Relaxed structures from a DFT study of a neutral B atom on Ge's site in clean Ge(001)-2×1, strained by −3.0% in its plane

They can include metastable forms and reference structures, such as a clean host or a free molecule. Learned potentials proposed many of the starting structures, and made any amorphous part.

A slab (BGe111H16), relaxed in r2SCAN+rVV10 with the first 32 atoms held:
128
Lattice="10.975 0 0 0 10.975 0 0 0 32.5" pbc="T T F"
H 3.304 0.56 6
H 8.791 0.56 6
H 4.928 2.184 6
H 10.415 2.184 6
H 0.56 3.304 6
H 6.047 3.304 6
H 2.184 4.928 6
H 7.671 4.928 6
H 3.304 6.047 6
H 8.791 6.047 6
H 4.928 7.671 6
H 10.415 7.671 6
H 0.56 8.791 6
H 6.047 8.791 6
H 2.184 10.415 6
H 7.671 10.415 6
Ge 4.116 1.372 7.026
Ge 9.603 1.372 7.026
Ge 1.372 4.116 7.026
Ge 6.859 4.116 7.026
Ge 4.116 6.859 7.026
Ge 9.603 6.859 7.026
Ge 1.372 9.603 7.026
Ge 6.859 9.603 7.026
Ge 0 0 8.47
Ge 5.487 0 8.47
Ge 2.744 2.744 8.47
Ge 8.231 2.744 8.47
Ge 0 5.487 8.47
Ge 5.487 5.487 8.47
Ge 2.744 8.231 8.47
Ge 8.231 8.231 8.47
Ge 1.371 1.372 9.905
Ge 6.86 1.372 9.908
Ge 4.115 4.116 9.908
Ge 9.602 4.117 9.905
Ge 1.373 6.859 9.908
Ge 6.861 6.858 9.905
Ge 4.116 9.603 9.905
Ge 9.603 9.603 9.908
Ge 2.744 0 11.347
Ge 10.974 2.745 11.347
Ge 5.489 8.23 11.347
Ge 8.231 0 11.356
Ge 5.487 2.743 11.354
Ge 2.744 5.487 11.356
Ge 8.231 5.488 11.351
Ge 0 8.232 11.354
Ge 4.112 1.369 12.792
Ge 9.606 1.376 12.793
Ge 1.366 4.114 12.792
Ge 6.86 4.117 12.794
Ge 4.121 6.861 12.792
Ge 9.603 6.858 12.794
Ge 1.375 9.606 12.791
Ge 6.857 9.598 12.793
Ge 0.008 0.009 14.241
Ge 2.739 2.741 14.238
Ge 8.232 2.746 14.243
Ge 5.493 5.493 14.247
Ge 10.969 5.482 14.247
Ge 2.749 8.234 14.238
Ge 8.23 8.229 14.243
Ge 5.479 10.966 14.241
Ge 1.376 1.376 15.696
Ge 6.855 1.365 15.668
Ge 4.109 4.118 15.67
Ge 9.594 4.118 15.697
Ge 1.379 6.857 15.67
Ge 6.869 6.857 15.697
Ge 4.112 9.599 15.697
Ge 9.607 9.61 15.668
Ge 8.231 0 17.12
Ge 5.483 2.742 17.109
Ge 10.972 2.748 17.148
Ge 2.744 5.488 17.129
Ge 0.005 8.233 17.109
Ge 5.49 8.227 17.148
Ge 2.744 0 17.156
Ge 8.231 5.488 17.169
Ge 4.132 1.383 18.577
Ge 9.578 1.377 18.573
Ge 1.361 4.142 18.582
Ge 6.83 4.094 18.576
Ge 4.127 6.833 18.582
Ge 9.632 6.881 18.577
Ge 1.356 9.591 18.577
Ge 6.885 9.598 18.573
Ge 5.547 0.033 20.019
Ge 2.738 2.759 20.013
Ge 8.237 2.767 20.039
Ge 2.749 8.216 20.013
Ge 8.226 8.208 20.04
Ge 10.915 10.942 20.019
Ge 0.005 5.511 20.063
Ge 5.482 5.464 20.063
Ge 1.315 1.383 21.384
Ge 4.172 9.593 21.384
Ge 6.886 1.396 21.519
Ge 4.089 4.091 21.518
Ge 9.447 4.287 21.479
Ge 7.015 6.689 21.48
Ge 1.399 6.884 21.518
Ge 9.578 9.578 21.519
B 8.231 5.488 22.646
Ge 2.743 0 22.783
Ge 10.901 2.812 22.794
Ge 5.561 8.164 22.794
Ge 8.232 0 23.027
Ge 5.526 2.786 22.998
Ge 2.744 5.488 23.022
Ge 10.938 8.189 22.999
Ge 7.03 4.412 24.021
Ge 9.433 6.563 24.021
Ge 4.149 1.286 24.371
Ge 9.767 1.288 24.429
Ge 1.178 4.221 24.401
Ge 4.309 6.754 24.402
Ge 1.34 9.689 24.371
Ge 6.698 9.686 24.429
Ge 8.975 3.452 25.14
Ge 7.487 7.521 25.14
Ge 2.015 2.092 25.199
Ge 3.474 8.882 25.202
Ge 10.48 5.271 25.941
Ge 5.982 5.703 25.941
Ge 0.426 0.34 26.062
Ge 5.065 10.636 26.061

A slab (BGe111H16), relaxed in r2SCAN+rVV10 with the first 32 atoms held:
128
Lattice="10.975 0 0 0 10.975 0 0 0 32.5" pbc="T T F"
H 3.304 0.56 6
H 8.791 0.56 6
H 4.928 2.184 6
H 10.415 2.184 6
H 0.56 3.304 6
H 6.047 3.304 6
H 2.184 4.928 6
H 7.671 4.928 6
H 3.304 6.047 6
H 8.791 6.047 6
H 4.928 7.671 6
H 10.415 7.671 6
H 0.56 8.791 6
H 6.047 8.791 6
H 2.184 10.415 6
H 7.671 10.415 6
Ge 4.116 1.372 7.026
Ge 9.603 1.372 7.026
Ge 1.372 4.116 7.026
Ge 6.859 4.116 7.026
Ge 4.116 6.859 7.026
Ge 9.603 6.859 7.026
Ge 1.372 9.603 7.026
Ge 6.859 9.603 7.026
Ge 0 0 8.47
Ge 5.487 0 8.47
Ge 2.744 2.744 8.47
Ge 8.231 2.744 8.47
Ge 0 5.487 8.47
Ge 5.487 5.487 8.47
Ge 2.744 8.231 8.47
Ge 8.231 8.231 8.47
Ge 1.372 1.372 9.903
Ge 6.859 1.372 9.909
Ge 4.116 4.116 9.915
Ge 9.603 4.116 9.901
Ge 1.372 6.859 9.909
Ge 6.859 6.859 9.903
Ge 4.116 9.603 9.901
Ge 9.603 9.603 9.911
Ge 2.745 0 11.343
Ge 0 2.745 11.343
Ge 8.231 5.486 11.343
Ge 5.486 8.231 11.343
Ge 8.23 0.001 11.359
Ge 5.491 2.74 11.363
Ge 2.74 5.491 11.363
Ge 0.001 8.23 11.359
Ge 4.112 1.361 12.795
Ge 9.608 1.38 12.79
Ge 1.361 4.112 12.796
Ge 6.87 4.12 12.795
Ge 4.12 6.87 12.795
Ge 9.598 6.851 12.79
Ge 1.38 9.608 12.79
Ge 6.851 9.598 12.791
Ge 0.008 0.008 14.234
Ge 2.735 2.735 14.237
Ge 5.49 5.49 14.236
Ge 8.217 8.217 14.235
Ge 8.251 2.758 14.251
Ge 10.959 5.479 14.251
Ge 2.758 8.252 14.251
Ge 5.479 10.96 14.251
Ge 9.6 9.601 15.641
Ge 1.371 1.371 15.696
Ge 6.858 1.379 15.654
Ge 4.112 4.113 15.657
Ge 9.606 4.119 15.735
Ge 1.378 6.859 15.654
Ge 6.853 6.853 15.696
Ge 4.12 9.606 15.735
Ge 8.233 0 17.084
Ge 5.487 2.745 17.104
Ge 2.744 5.487 17.104
Ge -0.001 8.235 17.084
Ge 2.749 0.034 17.183
Ge 0.034 2.748 17.183
Ge 8.197 5.483 17.185
Ge 5.483 8.197 17.185
Ge 9.584 1.352 18.549
Ge 9.623 6.882 18.547
Ge 1.353 9.584 18.549
Ge 6.881 9.623 18.547
Ge 4.115 1.456 18.609
Ge 1.456 4.114 18.609
Ge 6.776 4.115 18.61
Ge 4.114 6.776 18.609
Ge 0.007 0.007 20.001
Ge 5.503 0.024 19.988
Ge 8.164 2.685 19.996
Ge 0.024 5.503 19.987
Ge 2.685 8.164 19.995
Ge 8.27 8.271 20.001
Ge 2.954 2.954 20.179
Ge 5.315 5.316 20.178
Ge 1.44 1.444 21.315
Ge 9.578 4.097 21.321
Ge 6.834 6.839 21.299
Ge 4.092 9.581 21.321
Ge 6.789 1.387 21.528
B 4.138 4.136 21.481
Ge 1.389 6.787 21.527
Ge 9.631 9.63 21.519
Ge 8.224 5.504 22.748
Ge 5.499 8.229 22.749
Ge 10.97 2.739 22.758
Ge 5.322 2.922 22.782
Ge 2.925 5.32 22.781
Ge 2.733 10.973 22.759
Ge 8.211 0.016 22.99
Ge 0.017 8.208 22.989
Ge 3.992 1.48 24.286
Ge 1.489 3.987 24.288
Ge 6.939 4.05 24.269
Ge 4.053 6.936 24.269
Ge 9.552 1.511 24.357
Ge 9.459 6.91 24.354
Ge 1.512 9.545 24.358
Ge 6.918 9.455 24.358
Ge 10.332 4.795 25.113
Ge 6.174 6.171 25.132
Ge 4.799 10.321 25.111
Ge 0.704 0.699 25.168
Ge 2.383 2.376 25.983
Ge 8.587 3.154 25.962
Ge 7.846 7.839 26.032
Ge 3.155 8.58 25.965

A slab (BGe111H16), relaxed in r2SCAN+rVV10 with the first 32 atoms held:
128
Lattice="10.975 0 0 0 10.975 0 0 0 32.5" pbc="T T F"
H 3.304 0.56 6
H 8.791 0.56 6
H 4.928 2.184 6
H 10.415 2.184 6
H 0.56 3.304 6
H 6.047 3.304 6
H 2.184 4.928 6
H 7.671 4.928 6
H 3.304 6.047 6
H 8.791 6.047 6
H 4.928 7.671 6
H 10.415 7.671 6
H 0.56 8.791 6
H 6.047 8.791 6
H 2.184 10.415 6
H 7.671 10.415 6
Ge 4.116 1.372 7.026
Ge 9.603 1.372 7.026
Ge 1.372 4.116 7.026
Ge 6.859 4.116 7.026
Ge 4.116 6.859 7.026
Ge 9.603 6.859 7.026
Ge 1.372 9.603 7.026
Ge 6.859 9.603 7.026
Ge 0 0 8.47
Ge 5.487 0 8.47
Ge 2.744 2.744 8.47
Ge 8.231 2.744 8.47
Ge 0 5.487 8.47
Ge 5.487 5.487 8.47
Ge 2.744 8.231 8.47
Ge 8.231 8.231 8.47
Ge 1.372 1.372 9.903
Ge 6.859 1.372 9.909
Ge 4.115 4.115 9.915
Ge 9.603 4.116 9.901
Ge 1.372 6.859 9.909
Ge 6.859 6.859 9.903
Ge 4.116 9.603 9.901
Ge 9.603 9.603 9.911
Ge 2.745 0 11.343
Ge 0 2.745 11.343
Ge 8.231 5.486 11.344
Ge 5.486 8.231 11.343
Ge 8.23 0.001 11.358
Ge 5.491 2.74 11.363
Ge 2.74 5.491 11.363
Ge 0.001 8.23 11.359
Ge 4.112 1.361 12.795
Ge 9.608 1.38 12.79
Ge 1.361 4.112 12.795
Ge 6.87 4.119 12.795
Ge 4.119 6.871 12.796
Ge 9.598 6.851 12.79
Ge 1.38 9.608 12.79
Ge 6.851 9.598 12.79
Ge 0.014 0.014 14.235
Ge 2.741 2.741 14.236
Ge 5.496 5.496 14.237
Ge 8.223 8.223 14.234
Ge 8.246 2.752 14.251
Ge 10.954 5.473 14.251
Ge 2.752 8.247 14.251
Ge 5.473 10.954 14.251
Ge 9.606 9.607 15.641
Ge 1.379 1.378 15.696
Ge 6.852 1.373 15.654
Ge 4.119 4.119 15.657
Ge 9.6 4.111 15.735
Ge 1.372 6.853 15.654
Ge 6.86 6.86 15.696
Ge 4.112 9.6 15.735
Ge 5.486 2.745 17.104
Ge 2.744 5.487 17.104
Ge 10.971 8.232 17.084
Ge 8.231 10.973 17.084
Ge 2.748 0.034 17.185
Ge 0.035 2.748 17.185
Ge 8.197 5.483 17.183
Ge 5.483 8.197 17.183
Ge 9.583 1.35 18.547
Ge 9.622 6.879 18.55
Ge 1.349 9.583 18.547
Ge 6.879 9.622 18.549
Ge 4.116 1.455 18.61
Ge 1.455 4.117 18.609
Ge 6.775 4.116 18.608
Ge 4.117 6.776 18.609
Ge 5.547 0.068 19.995
Ge 8.207 2.729 19.988
Ge 0.068 5.547 19.995
Ge 2.728 8.208 19.988
Ge 8.224 8.224 20.002
Ge 10.936 10.936 20.001
Ge 2.915 2.916 20.178
Ge 5.278 5.278 20.178
Ge 1.392 1.397 21.299
Ge 9.625 4.139 21.321
Ge 6.787 6.791 21.316
Ge 4.135 9.629 21.321
Ge 6.844 1.443 21.528
B 4.095 4.093 21.482
Ge 1.445 6.842 21.527
Ge 9.577 9.575 21.519
Ge 2.728 0.008 22.749
Ge 0.002 2.732 22.75
Ge 5.309 2.909 22.783
Ge 2.911 5.306 22.783
Ge 8.234 5.498 22.76
Ge 5.492 8.237 22.759
Ge 8.216 0.021 22.99
Ge 0.023 8.214 22.989
Ge 4.183 1.292 24.271
Ge 1.296 4.177 24.269
Ge 6.75 4.24 24.286
Ge 4.244 6.743 24.289
Ge 9.751 1.313 24.358
Ge 9.663 6.718 24.359
Ge 1.32 9.748 24.355
Ge 6.722 9.655 24.357
Ge 2.061 2.056 25.132
Ge 8.883 3.431 25.111
Ge 3.436 8.875 25.112
Ge 7.534 7.527 25.167
Ge 0.392 0.386 26.033
Ge 10.626 5.074 25.965
Ge 5.856 5.85 25.983
Ge 5.079 10.619 25.964

A slab (BGe111H16), relaxed in r2SCAN+rVV10 with the first 32 atoms held:
128
Lattice="10.975 0 0 0 10.975 0 0 0 32.5" pbc="T T F"
H 3.304 0.56 6
H 8.791 0.56 6
H 4.928 2.184 6
H 10.415 2.184 6
H 0.56 3.304 6
H 6.047 3.304 6
H 2.184 4.928 6
H 7.671 4.928 6
H 3.304 6.047 6
H 8.791 6.047 6
H 4.928 7.671 6
H 10.415 7.671 6
H 0.56 8.791 6
H 6.047 8.791 6
H 2.184 10.415 6
H 7.671 10.415 6
Ge 4.116 1.372 7.026
Ge 9.603 1.372 7.026
Ge 1.372 4.116 7.026
Ge 6.859 4.116 7.026
Ge 4.116 6.859 7.026
Ge 9.603 6.859 7.026
Ge 1.372 9.603 7.026
Ge 6.859 9.603 7.026
Ge 0 0 8.47
Ge 5.487 0 8.47
Ge 2.744 2.744 8.47
Ge 8.231 2.744 8.47
Ge 0 5.487 8.47
Ge 5.487 5.487 8.47
Ge 2.744 8.231 8.47
Ge 8.231 8.231 8.47
Ge 1.372 1.372 9.905
Ge 6.859 1.372 9.908
Ge 4.116 4.116 9.908
Ge 9.603 4.116 9.903
Ge 1.372 6.859 9.908
Ge 6.859 6.859 9.909
Ge 4.116 9.603 9.903
Ge 9.603 9.603 9.908
Ge 10.974 2.745 11.348
Ge 2.745 10.974 11.348
Ge 8.23 -0.001 11.355
Ge 5.489 2.745 11.355
Ge 2.745 5.489 11.355
Ge 8.234 5.484 11.351
Ge -0.001 8.23 11.355
Ge 5.484 8.234 11.351
Ge 4.115 1.368 12.79
Ge 9.604 1.375 12.79
Ge 1.368 4.115 12.79
Ge 6.865 4.114 12.796
Ge 4.114 6.865 12.796
Ge 9.604 6.855 12.796
Ge 1.375 9.604 12.79
Ge 6.855 9.604 12.796
Ge 0.002 0.002 14.235
Ge 5.487 0.006 14.249
Ge 2.736 2.736 14.236
Ge 0.006 5.487 14.249
Ge 5.495 5.496 14.237
Ge 8.219 8.219 14.24
Ge 8.238 2.742 14.25
Ge 2.742 8.238 14.25
Ge 1.368 1.368 15.688
Ge 6.864 1.373 15.693
Ge 4.115 4.116 15.652
Ge 9.606 4.12 15.692
Ge 1.372 6.864 15.693
Ge 6.856 6.856 15.702
Ge 4.12 9.606 15.692
Ge 9.598 9.598 15.656
Ge 2.743 0 17.147
Ge 0 2.743 17.147
Ge 5.493 2.776 17.12
Ge 2.775 5.493 17.12
Ge 10.944 8.231 17.129
Ge 8.231 10.944 17.128
Ge 8.236 5.483 17.158
Ge 5.483 8.236 17.158
Ge 4.135 1.397 18.55
Ge 1.396 4.135 18.55
Ge 9.585 1.352 18.559
Ge 6.823 4.148 18.6
Ge 4.148 6.823 18.6
Ge 9.566 6.899 18.604
Ge 1.352 9.585 18.56
Ge 6.899 9.566 18.604
Ge 5.499 0.006 19.988
Ge 8.179 2.701 20.003
Ge 2.818 2.818 20.006
Ge 0.006 5.5 19.989
Ge 2.702 8.178 20.003
Ge 10.948 10.948 20.014
Ge 5.639 5.639 20.141
Ge 8.106 8.106 20.161
B 6.864 6.865 21.292
Ge 1.403 1.405 21.354
Ge 9.534 4.148 21.352
Ge 4.147 9.536 21.352
Ge 6.834 1.343 21.514
Ge 4.192 4.191 21.489
Ge 1.344 6.833 21.514
Ge 9.576 9.575 21.491
Ge 8.06 5.685 22.54
Ge 5.684 8.062 22.539
Ge 10.954 2.779 22.778
Ge 2.777 10.956 22.777
Ge 5.48 2.755 22.988
Ge 2.756 5.479 22.989
Ge 10.964 8.237 22.994
Ge 8.238 10.963 22.994
Ge 7.031 4.144 24.232
Ge 9.38 6.894 24.245
Ge 4.146 7.03 24.232
Ge 6.897 9.377 24.246
Ge 3.99 1.432 24.394
Ge 9.552 1.511 24.366
Ge 1.435 3.988 24.396
Ge 1.513 9.551 24.367
Ge 10.248 4.797 25.098
Ge 4.802 10.247 25.1
Ge 0.694 0.692 25.199
Ge 6.194 6.192 25.181
Ge 8.564 3.174 25.949
Ge 3.177 8.564 25.948
Ge 7.883 7.88 26.015
Ge 2.368 2.365 26.058

A slab (BGe111H16), relaxed in r2SCAN+rVV10 with the first 32 atoms held:
128
Lattice="10.975 0 0 0 10.975 0 0 0 32.5" pbc="T T F"
H 3.304 0.56 6
H 8.791 0.56 6
H 4.928 2.184 6
H 10.415 2.184 6
H 0.56 3.304 6
H 6.047 3.304 6
H 2.184 4.928 6
H 7.671 4.928 6
H 3.304 6.047 6
H 8.791 6.047 6
H 4.928 7.671 6
H 10.415 7.671 6
H 0.56 8.791 6
H 6.047 8.791 6
H 2.184 10.415 6
H 7.671 10.415 6
Ge 4.116 1.372 7.026
Ge 9.603 1.372 7.026
Ge 1.372 4.116 7.026
Ge 6.859 4.116 7.026
Ge 4.116 6.859 7.026
Ge 9.603 6.859 7.026
Ge 1.372 9.603 7.026
Ge 6.859 9.603 7.026
Ge 0 0 8.47
Ge 5.487 0 8.47
Ge 2.744 2.744 8.47
Ge 8.231 2.744 8.47
Ge 0 5.487 8.47
Ge 5.487 5.487 8.47
Ge 2.744 8.231 8.47
Ge 8.231 8.231 8.47
Ge 1.372 1.372 9.905
Ge 6.86 1.372 9.908
Ge 4.116 4.116 9.908
Ge 9.603 4.116 9.903
Ge 1.372 6.859 9.908
Ge 6.859 6.859 9.909
Ge 4.116 9.603 9.903
Ge 9.603 9.603 9.908
Ge 10.973 2.745 11.348
Ge 2.745 10.974 11.348
Ge 8.23 -0.001 11.355
Ge 5.489 2.745 11.355
Ge 2.745 5.489 11.355
Ge 8.234 5.484 11.351
Ge -0.001 8.23 11.355
Ge 5.484 8.234 11.351
Ge 4.114 1.369 12.79
Ge 9.604 1.375 12.791
Ge 1.369 4.114 12.79
Ge 6.864 4.115 12.796
Ge 4.115 6.864 12.796
Ge 9.605 6.854 12.796
Ge 1.375 9.604 12.79
Ge 6.854 9.605 12.795
Ge 0.008 0.008 14.236
Ge 2.742 2.742 14.235
Ge 8.232 2.738 14.249
Ge 5.5 5.5 14.24
Ge 2.738 8.232 14.249
Ge 8.223 8.223 14.237
Ge 5.481 0.002 14.25
Ge 0.002 5.481 14.25
Ge 1.376 1.376 15.688
Ge 6.854 1.371 15.693
Ge 4.12 4.121 15.656
Ge 9.599 4.113 15.692
Ge 1.371 6.855 15.693
Ge 6.863 6.863 15.702
Ge 4.113 9.599 15.692
Ge 9.603 9.603 15.652
Ge 2.743 0.001 17.147
Ge 0.001 2.743 17.147
Ge 5.487 2.775 17.128
Ge 2.775 5.488 17.128
Ge 10.943 8.226 17.12
Ge 8.226 10.944 17.12
Ge 8.235 5.483 17.158
Ge 5.483 8.235 17.158
Ge 9.583 1.348 18.55
Ge 1.347 9.583 18.55
Ge 4.133 1.391 18.56
Ge 1.392 4.134 18.559
Ge 6.82 4.152 18.604
Ge 4.152 6.82 18.604
Ge 9.571 6.895 18.6
Ge 6.896 9.571 18.6
Ge 5.54 0.042 20.003
Ge 8.219 2.738 19.988
Ge 2.77 2.771 20.014
Ge 0.042 5.54 20.003
Ge 2.738 8.219 19.988
Ge 10.901 10.901 20.006
Ge 8.079 8.08 20.141
Ge 5.612 5.612 20.161
B 6.853 6.855 21.292
Ge 1.338 1.341 21.354
Ge 9.57 4.184 21.353
Ge 4.182 9.572 21.352
Ge 6.886 1.399 21.514
Ge 4.143 4.143 21.491
Ge 1.4 6.885 21.514
Ge 9.528 9.527 21.489
Ge 8.034 5.659 22.539
Ge 5.657 8.036 22.539
Ge 10.939 2.765 22.778
Ge 2.763 10.943 22.777
Ge 5.482 2.755 22.993
Ge 2.756 5.481 22.994
Ge 10.964 8.239 22.988
Ge 8.24 10.963 22.988
Ge 6.825 4.339 24.244
Ge 9.575 6.687 24.233
Ge 4.341 6.822 24.246
Ge 6.69 9.572 24.231
Ge 4.169 1.231 24.367
Ge 9.73 1.308 24.396
Ge 1.232 4.165 24.366
Ge 1.313 9.729 24.394
Ge 8.92 3.468 25.1
Ge 3.474 8.919 25.098
Ge 2.052 2.049 25.199
Ge 7.527 7.524 25.181
Ge 10.544 5.153 25.948
Ge 5.158 10.542 25.949
Ge 5.839 5.835 26.015
Ge 0.38 0.376 26.058

A slab (BGe111H16), relaxed in r2SCAN+rVV10 with the first 32 atoms held:
128
Lattice="10.975 0 0 0 10.975 0 0 0 32.5" pbc="T T F"
H 3.304 0.56 6
H 8.791 0.56 6
H 4.928 2.184 6
H 10.415 2.184 6
H 0.56 3.304 6
H 6.047 3.304 6
H 2.184 4.928 6
H 7.671 4.928 6
H 3.304 6.047 6
H 8.791 6.047 6
H 4.928 7.671 6
H 10.415 7.671 6
H 0.56 8.791 6
H 6.047 8.791 6
H 2.184 10.415 6
H 7.671 10.415 6
Ge 4.116 1.372 7.026
Ge 9.603 1.372 7.026
Ge 1.372 4.116 7.026
Ge 6.859 4.116 7.026
Ge 4.116 6.859 7.026
Ge 9.603 6.859 7.026
Ge 1.372 9.603 7.026
Ge 6.859 9.603 7.026
Ge 0 0 8.47
Ge 5.487 0 8.47
Ge 2.744 2.744 8.47
Ge 8.231 2.744 8.47
Ge 0 5.487 8.47
Ge 5.487 5.487 8.47
Ge 2.744 8.231 8.47
Ge 8.231 8.231 8.47
Ge 1.372 1.374 9.902
Ge 6.86 1.368 9.911
Ge 4.112 4.117 9.911
Ge 9.607 4.114 9.905
Ge 1.372 6.857 9.908
Ge 6.858 6.863 9.905
Ge 4.117 9.603 9.902
Ge 9.601 9.603 9.908
Ge 2.747 0.003 11.342
Ge 8.228 5.485 11.343
Ge 0.009 2.746 11.354
Ge 5.491 2.747 11.355
Ge 2.734 5.485 11.365
Ge 5.49 8.24 11.354
Ge 10.972 8.229 11.353
Ge 8.228 10.966 11.365
Ge 4.114 1.37 12.785
Ge 9.605 1.378 12.784
Ge 1.368 4.11 12.821
Ge 6.864 4.12 12.792
Ge 4.122 6.861 12.784
Ge 9.595 6.852 12.785
Ge 1.377 9.608 12.777
Ge 6.854 9.599 12.82
Ge 0.006 0.004 14.225
Ge 8.243 2.751 14.243
Ge 5.49 5.494 14.241
Ge 2.753 8.242 14.227
Ge 5.488 0.028 14.261
Ge 2.768 2.739 14.262
Ge 10.937 5.476 14.259
Ge 8.214 8.189 14.261
Ge 1.372 6.858 15.635
Ge 9.598 9.599 15.636
Ge 1.369 1.371 15.679
Ge 6.842 1.433 15.695
Ge 4.173 4.092 15.695
Ge 9.548 4.138 15.735
Ge 6.875 6.797 15.735
Ge 4.121 9.607 15.679
Ge 2.761 0.019 17.134
Ge 8.235 0.011 17.072
Ge 10.966 2.745 17.131
Ge 2.755 5.488 17.07
Ge 5.488 8.222 17.132
Ge 10.949 8.204 17.073
Ge 5.652 2.906 17.245
Ge 8.064 5.32 17.301
Ge 4.182 1.441 18.507
Ge 9.533 1.404 18.548
Ge 1.396 4.136 18.531
B 6.838 4.092 18.505
Ge 4.142 6.791 18.545
Ge 9.569 6.828 18.51
Ge 1.346 9.575 18.518
Ge 6.885 9.622 18.53
Ge 8.009 2.875 19.788
Ge 5.647 5.296 19.772
Ge 5.502 0.029 19.969
Ge 10.944 0.001 19.956
Ge 2.811 2.794 19.983
Ge 0.007 5.508 19.973
Ge 2.706 8.162 19.963
Ge 8.291 8.272 19.983
Ge 9.525 4.081 21.243
Ge 6.866 6.801 21.232
Ge 1.399 1.381 21.305
Ge 4.096 9.584 21.297
Ge 6.852 1.426 21.42
Ge 4.214 4.163 21.425
Ge 1.35 6.841 21.49
Ge 9.631 9.636 21.491
Ge 10.927 2.731 22.679
Ge 8.244 5.495 22.73
Ge 5.487 8.173 22.662
Ge 2.754 10.969 22.753
Ge 8.216 0.041 22.919
Ge 2.783 5.484 22.921
Ge 5.491 2.753 22.962
Ge 0.007 8.242 22.977
Ge 6.866 9.464 24.233
Ge 9.553 1.513 24.326
Ge 1.39 3.981 24.25
Ge 7.022 4.064 24.341
Ge 9.441 6.946 24.343
Ge 4.087 6.993 24.317
Ge 3.964 1.457 24.355
Ge 1.527 9.546 24.362
Ge 0.693 0.693 25.142
Ge 10.278 4.827 25.127
Ge 6.202 6.184 25.149
Ge 4.774 10.296 25.124
Ge 2.319 2.415 25.971
Ge 8.637 3.129 26.007
Ge 7.826 7.926 25.978
Ge 3.15 8.592 26.003

A slab (BGe111H16), relaxed in r2SCAN+rVV10 with the first 32 atoms held:
128
Lattice="10.975 0 0 0 10.975 0 0 0 32.5" pbc="T T F"
H 3.304 0.56 6
H 8.791 0.56 6
H 4.928 2.184 6
H 10.415 2.184 6
H 0.56 3.304 6
H 6.047 3.304 6
H 2.184 4.928 6
H 7.671 4.928 6
H 3.304 6.047 6
H 8.791 6.047 6
H 4.928 7.671 6
H 10.415 7.671 6
H 0.56 8.791 6
H 6.047 8.791 6
H 2.184 10.415 6
H 7.671 10.415 6
Ge 4.116 1.372 7.026
Ge 9.603 1.372 7.026
Ge 1.372 4.116 7.026
Ge 6.859 4.116 7.026
Ge 4.116 6.859 7.026
Ge 9.603 6.859 7.026
Ge 1.372 9.603 7.026
Ge 6.859 9.603 7.026
Ge 0 0 8.47
Ge 5.487 0 8.47
Ge 2.744 2.744 8.47
Ge 8.231 2.744 8.47
Ge 0 5.487 8.47
Ge 5.487 5.487 8.47
Ge 2.744 8.231 8.47
Ge 8.231 8.231 8.47
Ge 1.372 1.374 9.902
Ge 6.86 1.368 9.911
Ge 4.112 4.116 9.911
Ge 9.607 4.115 9.905
Ge 1.372 6.858 9.908
Ge 6.858 6.864 9.905
Ge 4.117 9.603 9.902
Ge 9.601 9.603 9.908
Ge 2.746 0.003 11.342
Ge 8.228 5.485 11.343
Ge 0.009 2.746 11.354
Ge 5.491 2.747 11.355
Ge 2.735 5.484 11.365
Ge 5.489 8.241 11.354
Ge 10.973 8.229 11.353
Ge 8.228 10.966 11.365
Ge 4.114 1.371 12.785
Ge 9.605 1.379 12.784
Ge 1.368 4.11 12.82
Ge 6.864 4.121 12.792
Ge 4.122 6.861 12.784
Ge 9.596 6.852 12.785
Ge 1.376 9.608 12.777
Ge 6.853 9.599 12.82
Ge 0.011 0.009 14.226
Ge 8.238 2.746 14.241
Ge 5.495 5.5 14.243
Ge 2.748 8.237 14.225
Ge 5.483 0.024 14.262
Ge 2.772 2.745 14.261
Ge 10.933 5.471 14.261
Ge 8.219 8.193 14.259
Ge 1.367 6.855 15.636
Ge 9.601 9.604 15.635
Ge 1.376 1.378 15.679
Ge 6.835 1.43 15.695
Ge 4.176 4.099 15.695
Ge 9.541 4.131 15.735
Ge 6.882 6.804 15.735
Ge 4.115 9.6 15.679
Ge 2.763 0.017 17.134
Ge 8.232 0.012 17.07
Ge 10.966 2.744 17.132
Ge 2.755 5.492 17.072
Ge 5.488 8.222 17.131
Ge 10.947 8.205 17.073
Ge 5.649 2.909 17.245
Ge 8.064 5.32 17.301
Ge 4.184 1.438 18.508
Ge 9.535 1.398 18.545
Ge 1.391 4.142 18.53
B 6.835 4.095 18.505
Ge 4.148 6.79 18.549
Ge 9.571 6.825 18.51
Ge 1.344 9.577 18.517
Ge 6.879 9.628 18.53
Ge 8.039 2.903 19.773
Ge 5.619 5.265 19.789
Ge 5.537 0.067 19.983
Ge 2.772 2.758 19.969
Ge 0.041 5.547 19.983
Ge 2.744 8.201 19.956
Ge 8.251 8.239 19.973
Ge 10.906 10.936 19.963
Ge 9.542 4.126 21.233
Ge 6.822 6.784 21.243
Ge 1.349 1.355 21.296
Ge 4.121 9.633 21.305
Ge 6.908 1.469 21.424
Ge 4.171 4.107 21.42
Ge 1.406 6.886 21.491
Ge 9.586 9.58 21.49
Ge 10.912 2.745 22.663
Ge 8.237 5.506 22.731
Ge 5.47 8.186 22.679
Ge 2.735 0.015 22.753
Ge 8.229 0.037 22.921
Ge 2.786 5.47 22.919
Ge 5.499 2.746 22.962
Ge 0.012 8.236 22.977
Ge 1.237 4.117 24.232
Ge 6.728 9.614 24.247
Ge 9.738 1.337 24.319
Ge 6.813 4.276 24.34
Ge 9.697 6.694 24.346
Ge 4.259 6.804 24.327
Ge 4.208 1.216 24.358
Ge 1.319 9.756 24.36
Ge 2.07 2.024 25.122
Ge 8.932 3.454 25.149
Ge 7.577 7.529 25.127
Ge 3.441 8.92 25.141
Ge 0.365 0.402 26.003
Ge 10.674 5.076 25.978
Ge 5.877 5.889 26.007
Ge 5.164 10.544 25.971
